Relaxed structures from a DFT study of CCO adsorbed on Rh(211)

They can include metastable forms and reference structures, such as a clean host or a free molecule. Learned potentials proposed many of the starting structures, and made any amorphous part.

A slab (C2ORh72), relaxed in rev-vdW-DF2 with the first 36 atoms held:
75
Lattice="10.4379 0 0 -2.0876 10.227 0 0 0 25" pbc="T T F"
Rh 9.394 0.852 6
Rh 7.307 2.557 6
Rh 5.219 4.261 6
Rh 3.131 5.966 6
Rh 1.044 7.67 6
Rh -1.044 9.375 6
Rh 3.479 0 6.778
Rh 1.392 1.704 6.778
Rh -0.696 3.409 6.778
Rh 7.654 5.114 6.778
Rh 5.567 6.818 6.778
Rh 3.479 8.523 6.778
Rh 5.915 0.852 7.556
Rh 3.827 2.557 7.556
Rh 1.74 4.261 7.556
Rh -0.348 5.966 7.556
Rh 8.002 7.67 7.556
Rh 5.915 9.375 7.556
Rh 0 0 8.334
Rh 8.35 1.704 8.334
Rh 6.263 3.409 8.334
Rh 4.175 5.114 8.334
Rh 2.088 6.818 8.334
Rh 0 8.523 8.334
Rh 2.436 0.852 9.112
Rh 0.348 2.557 9.112
Rh 8.698 4.261 9.112
Rh 6.611 5.966 9.112
Rh 4.523 7.67 9.112
Rh 2.436 9.375 9.112
Rh 6.959 0 9.89
Rh 4.871 1.704 9.89
Rh 2.783 3.409 9.89
Rh 0.696 5.114 9.89
Rh -1.392 6.818 9.89
Rh 6.959 8.523 9.89
Rh 9.39 0.847 10.643
Rh 5.216 4.24 10.631
Rh 3.122 5.955 10.638
Rh 1.023 7.663 10.631
Rh 7.298 2.539 10.653
Rh -1.06 9.363 10.653
Rh 1.374 1.681 11.401
Rh 9.723 3.387 11.401
Rh 7.637 5.089 11.395
Rh 5.546 6.798 11.407
Rh 3.464 8.498 11.407
Rh 1.372 10.205 11.395
Rh 5.915 0.85 12.18
Rh 3.823 2.566 12.185
Rh 1.728 4.247 12.175
Rh -0.337 5.963 12.185
Rh 8.001 7.67 12.18
Rh 5.912 9.371 12.176
Rh 8.349 1.7 13.04
Rh 6.26 3.409 13.024
Rh 4.203 5.096 13.041
Rh 2.065 6.842 13.041
Rh 0.001 8.52 13.024
Rh 8.346 10.225 13.04
Rh 2.42 0.825 13.695
Rh 0.335 2.541 13.698
Rh 8.674 4.241 13.695
Rh 6.653 5.953 13.709
Rh 2.414 9.413 13.709
Rh 4.496 7.637 13.849
Rh 4.829 1.677 14.416
Rh 9.028 6.771 14.416
Rh 6.92 8.473 14.412
Rh 4.83 10.179 14.412
Rh 2.749 3.387 14.458
Rh 0.683 5.075 14.458
C 3.283 6.153 14.473
C 2.613 5.33 15.482
O 2.573 5.279 16.698

A slab (C2ORh72), relaxed in rev-vdW-DF2 with the first 36 atoms held:
75
Lattice="10.4379 0 0 -2.0876 10.227 0 0 0 25" pbc="T T F"
Rh 9.394 0.852 6
Rh 7.307 2.557 6
Rh 5.219 4.261 6
Rh 3.131 5.966 6
Rh 1.044 7.67 6
Rh -1.044 9.375 6
Rh 3.479 0 6.778
Rh 1.392 1.704 6.778
Rh -0.696 3.409 6.778
Rh 7.654 5.114 6.778
Rh 5.567 6.818 6.778
Rh 3.479 8.523 6.778
Rh 5.915 0.852 7.556
Rh 3.827 2.557 7.556
Rh 1.74 4.261 7.556
Rh -0.348 5.966 7.556
Rh 8.002 7.67 7.556
Rh 5.915 9.375 7.556
Rh 0 0 8.334
Rh 8.35 1.704 8.334
Rh 6.263 3.409 8.334
Rh 4.175 5.114 8.334
Rh 2.088 6.818 8.334
Rh 0 8.523 8.334
Rh 2.436 0.852 9.112
Rh 0.348 2.557 9.112
Rh 8.698 4.261 9.112
Rh 6.611 5.966 9.112
Rh 4.523 7.67 9.112
Rh 2.436 9.375 9.112
Rh 6.959 0 9.89
Rh 4.871 1.704 9.89
Rh 2.783 3.409 9.89
Rh 0.696 5.114 9.89
Rh -1.392 6.818 9.89
Rh 6.959 8.523 9.89
Rh 9.389 0.847 10.645
Rh 5.213 4.242 10.638
Rh 3.124 5.957 10.632
Rh 1.026 7.66 10.638
Rh 7.297 2.54 10.655
Rh -1.059 9.362 10.655
Rh 1.372 1.679 11.402
Rh 9.721 3.385 11.402
Rh 7.635 5.09 11.398
Rh 5.541 6.797 11.417
Rh 3.463 8.493 11.417
Rh 1.373 10.204 11.398
Rh 1.726 4.245 12.149
Rh 5.918 0.848 12.181
Rh 3.825 2.554 12.179
Rh -0.35 5.963 12.179
Rh 7.998 7.672 12.181
Rh 5.914 9.374 12.172
Rh 10.436 0.001 13.043
Rh 8.352 1.703 13.043
Rh 6.254 3.41 13.027
Rh 4.186 5.113 13.026
Rh 2.084 6.829 13.026
Rh 0.002 8.514 13.027
Rh 2.423 0.839 13.694
Rh 0.343 2.551 13.705
Rh 8.687 4.246 13.693
Rh 6.638 5.954 13.708
Rh 2.419 9.399 13.708
Rh 4.498 7.64 13.855
Rh 4.824 1.674 14.415
Rh 2.771 3.416 14.442
Rh 0.705 5.102 14.442
Rh 9.025 6.766 14.415
Rh 6.931 8.478 14.416
Rh 4.833 10.192 14.416
C 2.793 5.551 14.536
C 3.558 6.495 15.347
O 3.752 6.743 16.503

A slab (C2ORh72), relaxed in rev-vdW-DF2 with the first 36 atoms held:
75
Lattice="10.4379 0 0 -2.0876 10.227 0 0 0 25" pbc="T T F"
Rh 9.394 0.852 6
Rh 7.307 2.557 6
Rh 5.219 4.261 6
Rh 3.131 5.966 6
Rh 1.044 7.67 6
Rh -1.044 9.375 6
Rh 3.479 0 6.778
Rh 1.392 1.704 6.778
Rh -0.696 3.409 6.778
Rh 7.654 5.114 6.778
Rh 5.567 6.818 6.778
Rh 3.479 8.523 6.778
Rh 5.915 0.852 7.556
Rh 3.827 2.557 7.556
Rh 1.74 4.261 7.556
Rh -0.348 5.966 7.556
Rh 8.002 7.67 7.556
Rh 5.915 9.375 7.556
Rh 0 0 8.334
Rh 8.35 1.704 8.334
Rh 6.263 3.409 8.334
Rh 4.175 5.114 8.334
Rh 2.088 6.818 8.334
Rh 0 8.523 8.334
Rh 2.436 0.852 9.112
Rh 0.348 2.557 9.112
Rh 8.698 4.261 9.112
Rh 6.611 5.966 9.112
Rh 4.523 7.67 9.112
Rh 2.436 9.375 9.112
Rh 6.959 0 9.89
Rh 4.871 1.704 9.89
Rh 2.783 3.409 9.89
Rh 0.696 5.114 9.89
Rh -1.392 6.818 9.89
Rh 6.959 8.523 9.89
Rh 3.12 5.954 10.646
Rh 9.379 0.834 10.655
Rh 7.294 2.542 10.652
Rh 5.206 4.247 10.651
Rh 1.034 7.654 10.658
Rh -1.056 9.36 10.656
Rh 1.37 1.679 11.403
Rh 9.721 3.383 11.4
Rh 7.636 5.089 11.392
Rh 5.542 6.788 11.402
Rh 3.456 8.497 11.403
Rh 1.371 10.206 11.393
Rh 5.911 0.854 12.179
Rh 3.828 2.551 12.176
Rh 1.73 4.246 12.155
Rh -0.352 5.96 12.179
Rh 8.002 7.667 12.178
Rh 5.914 9.372 12.176
Rh 0.005 0 13.04
Rh 8.347 1.71 13.037
Rh 6.244 3.412 13.027
Rh 0.003 8.506 13.028
Rh 4.183 5.128 13.074
Rh 2.105 6.854 13.096
Rh 2.422 0.822 13.694
Rh 0.321 2.53 13.698
Rh 8.663 4.239 13.685
Rh 6.627 5.96 13.702
Rh 4.56 7.715 13.713
Rh 2.425 9.399 13.704
Rh 4.831 1.668 14.421
Rh 0.65 5.078 14.436
Rh 9.015 6.757 14.415
Rh 6.951 8.493 14.417
Rh 4.845 10.216 14.415
Rh 2.743 3.354 14.483
C 2.71 5.505 14.536
C 3.111 5.03 15.777
O 3.464 5.06 16.91

A slab (C2ORh72), relaxed in rev-vdW-DF2 with the first 36 atoms held:
75
Lattice="10.4379 0 0 -2.0876 10.227 0 0 0 25" pbc="T T F"
Rh 9.394 0.852 6
Rh 7.307 2.557 6
Rh 5.219 4.261 6
Rh 3.131 5.966 6
Rh 1.044 7.67 6
Rh -1.044 9.375 6
Rh 3.479 0 6.778
Rh 1.392 1.704 6.778
Rh -0.696 3.409 6.778
Rh 7.654 5.114 6.778
Rh 5.567 6.818 6.778
Rh 3.479 8.523 6.778
Rh 5.915 0.852 7.556
Rh 3.827 2.557 7.556
Rh 1.74 4.261 7.556
Rh -0.348 5.966 7.556
Rh 8.002 7.67 7.556
Rh 5.915 9.375 7.556
Rh 0 0 8.334
Rh 8.35 1.704 8.334
Rh 6.263 3.409 8.334
Rh 4.175 5.114 8.334
Rh 2.088 6.818 8.334
Rh 0 8.523 8.334
Rh 2.436 0.852 9.112
Rh 0.348 2.557 9.112
Rh 8.698 4.261 9.112
Rh 6.611 5.966 9.112
Rh 4.523 7.67 9.112
Rh 2.436 9.375 9.112
Rh 6.959 0 9.89
Rh 4.871 1.704 9.89
Rh 2.783 3.409 9.89
Rh 0.696 5.114 9.89
Rh -1.392 6.818 9.89
Rh 6.959 8.523 9.89
Rh 9.385 0.839 10.646
Rh 7.295 2.541 10.651
Rh 5.207 4.246 10.652
Rh 3.116 5.947 10.655
Rh 1.031 7.656 10.656
Rh -1.058 9.362 10.658
Rh 1.372 1.677 11.403
Rh 9.718 3.378 11.402
Rh 7.634 5.09 11.392
Rh 5.546 6.792 11.4
Rh 3.459 8.496 11.402
Rh 1.375 10.202 11.393
Rh 5.91 0.851 12.176
Rh 3.83 2.553 12.179
Rh 1.737 4.26 12.176
Rh -0.351 5.965 12.178
Rh 7.998 7.665 12.179
Rh 5.902 9.362 12.155
Rh 6.269 3.392 13.027
Rh 4.181 5.111 13.037
Rh 2.086 6.823 13.04
Rh -0.017 8.523 13.028
Rh 0.032 0.024 13.096
Rh 8.363 1.716 13.075
Rh 2.461 0.846 13.704
Rh 0.385 2.602 13.713
Rh 8.69 4.277 13.702
Rh 6.596 5.927 13.684
Rh 4.502 7.638 13.697
Rh 2.409 9.355 13.693
Rh 4.843 1.658 14.421
Rh 2.778 3.381 14.415
Rh 0.669 5.1 14.417
Rh 8.993 6.776 14.415
Rh 6.933 8.47 14.436
C 9.026 0.35 14.536
Rh 4.824 10.175 14.483
C 8.482 0.64 15.778
O 8.437 0.985 16.913

A slab (C2ORh72), relaxed in rev-vdW-DF2 with the first 36 atoms held:
75
Lattice="10.4379 0 0 -2.0876 10.227 0 0 0 25" pbc="T T F"
Rh 9.394 0.852 6
Rh 7.307 2.557 6
Rh 5.219 4.261 6
Rh 3.131 5.966 6
Rh 1.044 7.67 6
Rh -1.044 9.375 6
Rh 3.479 0 6.778
Rh 1.392 1.704 6.778
Rh -0.696 3.409 6.778
Rh 7.654 5.114 6.778
Rh 5.567 6.818 6.778
Rh 3.479 8.523 6.778
Rh 5.915 0.852 7.556
Rh 3.827 2.557 7.556
Rh 1.74 4.261 7.556
Rh -0.348 5.966 7.556
Rh 8.002 7.67 7.556
Rh 5.915 9.375 7.556
Rh 0 0 8.334
Rh 8.35 1.704 8.334
Rh 6.263 3.409 8.334
Rh 4.175 5.114 8.334
Rh 2.088 6.818 8.334
Rh 0 8.523 8.334
Rh 2.436 0.852 9.112
Rh 0.348 2.557 9.112
Rh 8.698 4.261 9.112
Rh 6.611 5.966 9.112
Rh 4.523 7.67 9.112
Rh 2.436 9.375 9.112
Rh 6.959 0 9.89
Rh 4.871 1.704 9.89
Rh 2.783 3.409 9.89
Rh 0.696 5.114 9.89
Rh -1.392 6.818 9.89
Rh 6.959 8.523 9.89
Rh 9.386 0.838 10.658
Rh 7.294 2.545 10.655
Rh 5.211 4.253 10.654
Rh 3.12 5.95 10.659
Rh 1.031 7.656 10.657
Rh -1.052 9.364 10.659
Rh 1.383 1.683 11.418
Rh 9.726 3.383 11.393
Rh 7.637 5.096 11.391
Rh 5.552 6.8 11.391
Rh 3.457 8.499 11.393
Rh 1.374 10.21 11.412
Rh 5.902 0.848 12.173
Rh 3.834 2.559 12.169
Rh 1.737 4.255 12.185
Rh -0.349 5.961 12.183
Rh 8 7.669 12.178
Rh 5.914 9.373 12.179
Rh 10.434 0.004 13.046
Rh 8.336 1.7 13.03
Rh 6.256 3.41 13.032
Rh 4.181 5.111 13.035
Rh 2.086 6.803 13.034
Rh 0.004 8.518 13.051
Rh 0.304 2.566 13.691
Rh 8.676 4.257 13.69
Rh 6.602 5.958 13.695
Rh 4.522 7.657 13.693
Rh 2.449 9.329 13.686
Rh 2.391 0.796 13.766
Rh 0.624 5.09 14.426
Rh 9.005 6.783 14.417
Rh 6.928 8.48 14.416
Rh 4.846 10.171 14.42
Rh 4.94 1.659 14.486
Rh 2.742 3.478 14.491
C 3.178 1.685 15.36
C 2.676 2.503 16.369
O 2.351 2.793 17.471
